Relaxed structures from a DFT study of the ligand transfer F* + BCl3 → Cl* + BFCl2, which hands Cl to a top Zn atom (originally bonded to 4 F and 1 O) on fluorinated wurtzite ZnO(10-10), with 11.9 F per nm²

They can include metastable forms and reference structures, such as a clean host or a free molecule. Learned potentials proposed many of the starting structures, and made any amorphous part.

A slab (BCl3F32O48Zn64), relaxed in r2SCAN+rVV10 with the first 72 atoms held:
148
Lattice="12.232 0 0 -5.4269 10.9622 0 0 0 30" pbc="T T F"
F 7.604 2.604 6
F 3.189 5.344 6
F -1.225 8.085 6
F 6.592 10.825 6
F 5.708 0.108 6.566
F 1.293 2.848 6.566
F 9.11 5.589 6.566
F 4.696 8.329 6.566
Zn 0.763 1.065 7.164
Zn 8.58 3.806 7.164
Zn 4.166 6.546 7.164
Zn -0.249 9.287 7.164
Zn 6.806 1.475 7.353
Zn 2.391 4.216 7.353
Zn -2.023 6.957 7.353
Zn 5.794 9.697 7.353
O 2.419 0.333 7.753
O 10.237 3.073 7.753
O 5.822 5.814 7.753
O 1.407 8.554 7.753
F 8.484 0.379 7.923
F 4.069 3.119 7.923
F -0.345 5.86 7.923
F 7.472 8.6 7.923
O 11.643 0.29 8.563
Zn 10.093 1.431 8.645
O 7.228 3.031 8.563
Zn 5.678 4.171 8.645
O 2.813 5.771 8.563
Zn 1.264 6.912 8.645
O -1.601 8.512 8.563
Zn -3.151 9.652 8.645
Zn 3.641 1.34 8.679
Zn -0.774 4.081 8.679
Zn 7.043 6.822 8.679
Zn 2.629 9.562 8.679
F 5.519 0.695 8.988
F 1.105 3.436 8.988
F 8.922 6.176 8.988
F 4.507 8.917 8.988
Zn 12.2 0.006 10.413
Zn 7.785 2.747 10.413
Zn 3.371 5.487 10.413
Zn -1.044 8.228 10.413
O 9.46 1.704 10.505
O 5.045 4.444 10.505
O 0.63 7.185 10.505
O -3.784 9.925 10.505
O 3.331 1.725 10.573
O -1.083 4.466 10.573
O 6.734 7.206 10.573
O 2.319 9.947 10.573
Zn 6.114 0.017 10.766
Zn 1.699 2.757 10.766
Zn -2.716 5.498 10.766
Zn 5.102 8.238 10.766
Zn 9.171 0.023 11.44
Zn 10.832 2.724 11.447
Zn 4.756 2.763 11.44
Zn 0.342 5.504 11.44
Zn 6.417 5.465 11.447
Zn -4.073 8.244 11.44
Zn 2.002 8.205 11.447
Zn -2.412 10.946 11.447
O 0.27 1.677 11.48
O 6.446 1.766 11.519
O 8.087 4.417 11.48
O 2.031 4.507 11.519
O -2.384 7.247 11.519
O 3.673 7.158 11.48
O -0.742 9.898 11.48
O 5.433 9.988 11.519
O 2.489 0.277 13.344
O 8.665 0.384 13.31
Zn 0.809 1.308 13.333
O 10.301 3.046 13.337
O 4.248 3.141 13.305
Zn 8.611 4.068 13.344
O 5.874 5.776 13.338
O -0.143 5.877 13.328
O 7.659 8.607 13.312
Zn -0.209 9.541 13.346
Zn 7.002 1.423 13.366
Zn 2.571 4.165 13.378
Zn 4.189 6.813 13.352
Zn -1.836 6.881 13.374
O 1.473 8.502 13.361
Zn 5.972 9.612 13.376
Zn 3.922 1.377 14.022
Zn -0.486 4.116 14.041
Zn 7.307 6.859 14.053
Zn 2.895 9.602 14.069
O 5.563 0.351 14.163
O 1.141 3.065 14.189
O 8.947 5.819 14.193
O 4.531 8.562 14.225
O 11.671 0.333 14.304
O 7.266 3.078 14.346
O 2.831 5.83 14.344
O -1.532 8.53 14.344
Zn 10.006 1.373 14.394
Zn 5.584 4.112 14.424
Zn -3.211 9.561 14.427
Zn 1.158 6.867 14.491
F 3.36 2.035 15.815
F -1.101 4.817 15.819
F 6.676 7.479 15.833
F 2.272 10.25 15.856
Zn 0.088 0.032 16.136
Zn 5.844 0.016 16.062
Zn 1.469 2.646 16.067
Zn 9.225 5.45 16.09
Zn 4.81 8.174 16.129
O 9.473 1.666 16.248
Zn 7.915 2.804 16.2
Zn 3.474 5.541 16.194
Zn -0.941 8.287 16.241
O 5.023 4.404 16.27
O -3.817 9.847 16.253
O 0.615 7.137 16.404
F 1.851 4.445 16.776
F -2.621 7.256 16.767
F 6.292 1.756 16.891
F 5.319 9.938 16.853
O -0.878 10.022 16.925
O 0.291 1.651 17.057
O 8.037 4.456 17.069
O 3.567 7.194 17.066
Zn 9.114 0.135 17.434
Zn 0.162 5.495 17.412
Zn 4.609 2.844 17.473
Zn 7.991 8.321 17.475
Zn 10.866 2.372 17.649
Zn -2.498 10.697 17.641
Zn 6.382 5.182 17.662
Zn 1.975 7.98 17.758
F -0.887 4.12 18.24
F 3.48 1.507 18.261
F 6.895 6.965 18.272
F 2.809 9.688 18.281
F 9.893 1.225 18.834
F 5.405 3.977 18.825
F -3.391 9.44 18.811
F -1.092 6.727 18.919
Cl 1.455 5.999 19.408
Cl 0.407 8.826 19.523
B -0.188 7.104 19.893
Cl -0.672 6.799 21.56

A slab (BCl3F32O48Zn64), relaxed in r2SCAN+rVV10 with the first 72 atoms held:
148
Lattice="12.232 0 0 -5.4269 10.9622 0 0 0 30" pbc="T T F"
F 7.604 2.604 6
F 3.189 5.344 6
F -1.225 8.085 6
F 6.592 10.825 6
F 5.708 0.108 6.566
F 1.293 2.848 6.566
F 9.11 5.589 6.566
F 4.696 8.329 6.566
Zn 0.763 1.065 7.164
Zn 8.58 3.806 7.164
Zn 4.166 6.546 7.164
Zn -0.249 9.287 7.164
Zn 6.806 1.475 7.353
Zn 2.391 4.216 7.353
Zn -2.023 6.957 7.353
Zn 5.794 9.697 7.353
O 2.419 0.333 7.753
O 10.237 3.073 7.753
O 5.822 5.814 7.753
O 1.407 8.554 7.753
F 8.484 0.379 7.923
F 4.069 3.119 7.923
F -0.345 5.86 7.923
F 7.472 8.6 7.923
O 11.643 0.29 8.563
Zn 10.093 1.431 8.645
O 7.228 3.031 8.563
Zn 5.678 4.171 8.645
O 2.813 5.771 8.563
Zn 1.264 6.912 8.645
O -1.601 8.512 8.563
Zn -3.151 9.652 8.645
Zn 3.641 1.34 8.679
Zn -0.774 4.081 8.679
Zn 7.043 6.822 8.679
Zn 2.629 9.562 8.679
F 5.519 0.695 8.988
F 1.105 3.436 8.988
F 8.922 6.176 8.988
F 4.507 8.917 8.988
Zn 12.2 0.006 10.413
Zn 7.785 2.747 10.413
Zn 3.371 5.487 10.413
Zn -1.044 8.228 10.413
O 9.46 1.704 10.505
O 5.045 4.444 10.505
O 0.63 7.185 10.505
O -3.784 9.925 10.505
O 3.331 1.725 10.573
O -1.083 4.466 10.573
O 6.734 7.206 10.573
O 2.319 9.947 10.573
Zn 6.114 0.017 10.766
Zn 1.699 2.757 10.766
Zn -2.716 5.498 10.766
Zn 5.102 8.238 10.766
Zn 9.171 0.023 11.44
Zn 10.832 2.724 11.447
Zn 4.756 2.763 11.44
Zn 0.342 5.504 11.44
Zn 6.417 5.465 11.447
Zn -4.073 8.244 11.44
Zn 2.002 8.205 11.447
Zn -2.412 10.946 11.447
O 0.27 1.677 11.48
O 6.446 1.766 11.519
O 8.087 4.417 11.48
O 2.031 4.507 11.519
O -2.384 7.247 11.519
O 3.673 7.158 11.48
O -0.742 9.898 11.48
O 5.433 9.988 11.519
O 2.487 0.281 13.347
O 8.661 0.399 13.295
Zn 0.806 1.317 13.342
O 10.3 3.049 13.34
O 4.241 3.135 13.307
Zn 8.603 4.063 13.345
O 5.874 5.772 13.34
O -0.139 5.891 13.322
Zn 4.187 6.798 13.346
O 7.669 8.611 13.311
Zn 6.978 1.411 13.379
Zn 2.565 4.159 13.381
Zn -1.836 6.888 13.378
O 1.466 8.501 13.352
Zn -0.212 9.547 13.352
Zn 5.99 9.624 13.368
Zn 3.914 1.38 14.05
Zn -0.492 4.13 14.032
Zn 7.309 6.858 14.038
Zn 2.914 9.595 14.005
O 5.546 0.341 14.21
O 1.128 3.074 14.2
O 8.944 5.821 14.185
O 4.546 8.557 14.188
O 11.671 0.334 14.318
O 7.247 3.079 14.334
O 2.829 5.827 14.345
Zn 10 1.372 14.396
Zn 5.567 4.113 14.434
O -1.527 8.532 14.37
Zn -3.212 9.567 14.43
Zn 1.161 6.869 14.492
F 3.32 2.06 15.825
F -1.101 4.92 15.774
F 6.708 7.519 15.819
F 2.301 10.26 15.76
Zn 1.433 2.689 16.095
Zn 9.211 5.447 16.087
Zn 4.835 8.176 16.08
Zn 0.436 10.924 16.111
Zn 0.084 0.029 16.157
O 9.436 1.67 16.238
Zn 7.886 2.813 16.19
Zn 3.436 5.547 16.209
O 4.986 4.408 16.276
Zn -0.933 8.271 16.257
O -3.8 9.862 16.262
O 0.664 7.153 16.424
F 1.767 4.51 16.788
F -2.623 7.251 16.784
F 5.252 9.956 16.844
F 6.273 1.749 16.87
O 7.99 4.475 17.04
O 0.267 1.657 17.063
O 3.606 7.218 17.053
O -0.8 9.956 17.058
Zn 9.015 0.126 17.399
Zn 0.046 5.54 17.443
Zn 4.601 2.835 17.475
Zn 7.982 8.323 17.472
Zn 10.821 2.319 17.651
Zn 6.344 5.193 17.662
Zn 2.005 8.015 17.695
Zn -2.46 10.661 17.665
F -1.062 4.114 18.15
F 2.364 9.887 18.174
F 3.49 1.483 18.258
F 6.864 6.977 18.259
F 9.872 1.122 18.815
F 5.405 3.963 18.825
F -3.417 9.434 18.82
Cl -0.909 6.935 19.247
F 1.173 5.289 19.292
Cl 1.922 7.717 20.03
B 0.681 6.289 20.14
Cl 0.372 5.778 21.805

A slab (BCl3F32O48Zn64), relaxed in r2SCAN+rVV10 with the first 72 atoms held:
148
Lattice="12.232 0 0 -5.4269 10.9622 0 0 0 30" pbc="T T F"
F 7.604 2.604 6
F 3.189 5.344 6
F -1.225 8.085 6
F 6.592 10.825 6
F 5.708 0.108 6.566
F 1.293 2.848 6.566
F 9.11 5.589 6.566
F 4.696 8.329 6.566
Zn 0.763 1.065 7.164
Zn 8.58 3.806 7.164
Zn 4.166 6.546 7.164
Zn -0.249 9.287 7.164
Zn 6.806 1.475 7.353
Zn 2.391 4.216 7.353
Zn -2.023 6.957 7.353
Zn 5.794 9.697 7.353
O 2.419 0.333 7.753
O 10.237 3.073 7.753
O 5.822 5.814 7.753
O 1.407 8.554 7.753
F 8.484 0.379 7.923
F 4.069 3.119 7.923
F -0.345 5.86 7.923
F 7.472 8.6 7.923
O 11.643 0.29 8.563
Zn 10.093 1.431 8.645
O 7.228 3.031 8.563
Zn 5.678 4.171 8.645
O 2.813 5.771 8.563
Zn 1.264 6.912 8.645
O -1.601 8.512 8.563
Zn -3.151 9.652 8.645
Zn 3.641 1.34 8.679
Zn -0.774 4.081 8.679
Zn 7.043 6.822 8.679
Zn 2.629 9.562 8.679
F 5.519 0.695 8.988
F 1.105 3.436 8.988
F 8.922 6.176 8.988
F 4.507 8.917 8.988
Zn 12.2 0.006 10.413
Zn 7.785 2.747 10.413
Zn 3.371 5.487 10.413
Zn -1.044 8.228 10.413
O 9.46 1.704 10.505
O 5.045 4.444 10.505
O 0.63 7.185 10.505
O -3.784 9.925 10.505
O 3.331 1.725 10.573
O -1.083 4.466 10.573
O 6.734 7.206 10.573
O 2.319 9.947 10.573
Zn 6.114 0.017 10.766
Zn 1.699 2.757 10.766
Zn -2.716 5.498 10.766
Zn 5.102 8.238 10.766
Zn 9.171 0.023 11.44
Zn 10.832 2.724 11.447
Zn 4.756 2.763 11.44
Zn 0.342 5.504 11.44
Zn 6.417 5.465 11.447
Zn -4.073 8.244 11.44
Zn 2.002 8.205 11.447
Zn -2.412 10.946 11.447
O 0.27 1.677 11.48
O 6.446 1.766 11.519
O 8.087 4.417 11.48
O 2.031 4.507 11.519
O -2.384 7.247 11.519
O 3.673 7.158 11.48
O -0.742 9.898 11.48
O 5.433 9.988 11.519
O 2.493 0.28 13.344
O 8.651 0.367 13.333
Zn 0.802 1.297 13.328
O 10.284 3.024 13.334
O 4.261 3.146 13.307
O 5.895 5.789 13.345
O -0.164 5.861 13.316
Zn 4.214 6.829 13.346
O 1.45 8.483 13.332
O 7.663 8.614 13.313
Zn -0.215 9.536 13.346
Zn 6.992 1.424 13.371
Zn 8.613 4.078 13.352
Zn 2.585 4.177 13.375
Zn -1.84 6.885 13.377
Zn 5.982 9.63 13.376
Zn 3.924 1.385 14.016
Zn -0.491 4.094 14.028
O 1.151 3.059 14.137
Zn 7.327 6.865 14.069
Zn 2.876 9.573 14.056
O 5.557 0.342 14.187
O 8.959 5.823 14.226
O 4.543 8.582 14.214
O 11.679 0.335 14.34
O 7.251 3.087 14.336
O 2.864 5.844 14.327
Zn 10.002 1.362 14.416
Zn 5.574 4.133 14.438
Zn 1.164 6.832 14.447
O -1.556 8.543 14.353
Zn -3.234 9.583 14.437
F 3.36 2.038 15.812
F -1.107 4.681 15.809
F 6.707 7.564 15.836
F 2.096 9.89 15.86
Zn 1.469 2.665 16.016
Zn 9.299 5.432 16.122
Zn 4.843 8.248 16.121
Zn 0.38 10.95 16.081
Zn 0.093 0.094 16.198
Zn 7.887 2.812 16.185
Zn 3.482 5.625 16.21
Zn -0.943 8.261 16.216
O 9.449 1.68 16.268
O 5.007 4.448 16.286
O 0.612 7.106 16.329
O -3.806 9.894 16.278
F 1.839 4.49 16.611
F 6.265 1.749 16.848
F -2.567 7.224 16.882
F 5.308 10.004 16.926
O 0.228 1.773 17.029
O 3.536 7.314 17.025
O -0.807 9.937 17.048
O 8.051 4.457 17.06
Zn 4.599 2.862 17.467
Zn 0.338 5.6 17.541
Zn 1.962 8.258 17.505
Zn 8.005 8.329 17.478
Zn 9.19 0.271 17.6
Zn 10.858 2.616 17.604
Zn 6.4 5.176 17.674
Zn -2.446 10.663 17.676
F 3.495 1.496 18.248
F -0.978 4.401 18.252
F 6.903 6.964 18.26
F 2.631 9.95 18.309
F 5.459 3.934 18.823
F -3.406 9.444 18.831
F 9.983 1.462 18.877
Cl 0.406 7.945 19.265
Cl 1.847 5.236 19.376
F 2.866 7.537 20.3
B 1.703 6.891 20.389
Cl 0.993 6.617 21.988

A slab (ClF31O48Zn64), relaxed in r2SCAN+rVV10 with the first 72 atoms held:
144
Lattice="12.232 0 0 -5.4269 10.9622 0 0 0 30" pbc="T T F"
F 7.604 2.604 6
F 3.189 5.344 6
F -1.225 8.085 6
F 6.592 10.825 6
F 5.708 0.108 6.566
F 1.293 2.848 6.566
F 9.11 5.589 6.566
F 4.696 8.329 6.566
Zn 0.763 1.065 7.164
Zn 8.58 3.806 7.164
Zn 4.166 6.546 7.164
Zn -0.249 9.287 7.164
Zn 6.806 1.475 7.353
Zn 2.391 4.216 7.353
Zn -2.023 6.957 7.353
Zn 5.794 9.697 7.353
O 2.419 0.333 7.753
O 10.237 3.073 7.753
O 5.822 5.814 7.753
O 1.407 8.554 7.753
F 8.484 0.379 7.923
F 4.069 3.119 7.923
F -0.345 5.86 7.923
F 7.472 8.6 7.923
O 11.643 0.29 8.563
Zn 10.093 1.431 8.645
O 7.228 3.031 8.563
Zn 5.678 4.171 8.645
O 2.813 5.771 8.563
Zn 1.264 6.912 8.645
O -1.601 8.512 8.563
Zn -3.151 9.652 8.645
Zn 3.641 1.34 8.679
Zn -0.774 4.081 8.679
Zn 7.043 6.822 8.679
Zn 2.629 9.562 8.679
F 5.519 0.695 8.988
F 1.105 3.436 8.988
F 8.922 6.176 8.988
F 4.507 8.917 8.988
Zn 12.2 0.006 10.413
Zn 7.785 2.747 10.413
Zn 3.371 5.487 10.413
Zn -1.044 8.228 10.413
O 9.46 1.704 10.505
O 5.045 4.444 10.505
O 0.63 7.185 10.505
O -3.784 9.925 10.505
O 3.331 1.725 10.573
O -1.083 4.466 10.573
O 6.734 7.206 10.573
O 2.319 9.947 10.573
Zn 6.114 0.017 10.766
Zn 1.699 2.757 10.766
Zn -2.716 5.498 10.766
Zn 5.102 8.238 10.766
Zn 9.171 0.023 11.44
Zn 10.832 2.724 11.447
Zn 4.756 2.763 11.44
Zn 0.342 5.504 11.44
Zn 6.417 5.465 11.447
Zn -4.073 8.244 11.44
Zn 2.002 8.205 11.447
Zn -2.412 10.946 11.447
O 0.27 1.677 11.48
O 6.446 1.766 11.519
O 8.087 4.417 11.48
O 2.031 4.507 11.519
O -2.384 7.247 11.519
O 3.673 7.158 11.48
O -0.742 9.898 11.48
O 5.433 9.988 11.519
O 2.482 0.292 13.343
O 8.664 0.39 13.307
Zn 0.799 1.325 13.346
O 10.298 3.038 13.343
O 4.25 3.13 13.307
Zn 8.611 4.069 13.349
O 5.884 5.775 13.342
O -0.162 5.873 13.306
Zn 4.199 6.806 13.347
O 1.469 8.515 13.341
O 7.656 8.61 13.309
Zn -0.215 9.548 13.348
Zn 6.986 1.41 13.376
Zn 2.572 4.15 13.375
Zn -1.842 6.89 13.377
Zn 5.978 9.628 13.374
Zn 3.915 1.378 14.049
Zn -0.499 4.121 14.046
Zn 2.904 9.599 14.046
Zn 7.317 6.858 14.051
O 5.551 0.34 14.21
O 1.135 3.081 14.209
O 8.954 5.821 14.212
O 4.54 8.56 14.208
O 11.677 0.333 14.332
O 7.258 3.076 14.336
O 2.845 5.815 14.335
O -1.559 8.55 14.344
Zn 10 1.367 14.418
Zn 5.579 4.111 14.425
Zn 1.168 6.852 14.426
Zn -3.237 9.584 14.423
F 3.321 2.056 15.827
F -1.084 4.825 15.821
F 6.717 7.523 15.831
F 2.302 10.261 15.824
Zn 1.438 2.704 16.103
Zn 9.253 5.447 16.11
Zn 4.837 8.183 16.104
Zn 0.425 10.927 16.106
Zn 0.086 0.049 16.183
Zn 7.896 2.8 16.19
Zn 3.464 5.544 16.194
Zn -0.923 8.275 16.205
O 9.439 1.652 16.266
O 5.013 4.401 16.27
O 0.628 7.131 16.281
O -3.799 9.866 16.268
F 6.278 1.741 16.879
F 1.838 4.487 16.882
F -2.547 7.218 16.886
F 5.273 9.955 16.872
O 0.239 1.698 17.059
O 8.031 4.456 17.053
O 3.613 7.202 17.06
O -0.789 9.936 17.061
Zn 9.032 0.095 17.46
Zn 4.607 2.836 17.47
Zn 0.156 5.569 17.467
Zn 8.012 8.313 17.475
Zn 10.806 2.401 17.656
Zn 6.376 5.177 17.657
Zn 1.973 7.934 17.681
Zn -2.446 10.652 17.663
F -0.963 4.186 18.233
F 3.507 1.474 18.256
F 6.908 6.955 18.262
F 2.502 9.726 18.259
F 9.874 1.177 18.824
F 5.414 3.964 18.822
F -3.419 9.446 18.825
Cl 0.811 6.805 19.284
